Relaxed crystal structures

W16O (P-4m2), no spin, relaxed in r2SCAN:
{"group": "P-4m2", "cell": {"a": 6.411, "c": 6.419}, "sites": [["O", "1a", 0, 0, 0], ["W", "4j", 0.2727, 0, 0.8657], ["W", "4j", 0.2519, 0, 0.3808], ["W", "4k", 0.2512, 0.5, 0.8748], ["W", "4k", 0.2523, 0.5, 0.3794]]}

W7Mo (R-3m), relaxed in revTPSS:
{"group": "R-3m", "cell": {"a": 8.908, "c": 10.914}, "sites": [["W", "6c", 0, 0, 0.1252], ["W", "18h", 0.1665, 0.8335, 0.4583], ["W", "18h", 0.1666, 0.8334, 0.7083], ["Mo", "6c", 0, 0, 0.3751]]}

W16N (P4/mmm), no spin, relaxed in r2SCAN:
{"group": "P4/mmm", "cell": {"a": 6.311, "c": 6.576}, "sites": [["N", "1a", 0, 0, 0], ["W", "2g", 0, 0, 0.291], ["W", "4i", 0, 0.5, 0.2515], ["W", "2h", 0.5, 0.5, 0.2448], ["W", "4j", 0.249, 0.249, 0], ["W", "4k", 0.256, 0.256, 0.5]]}
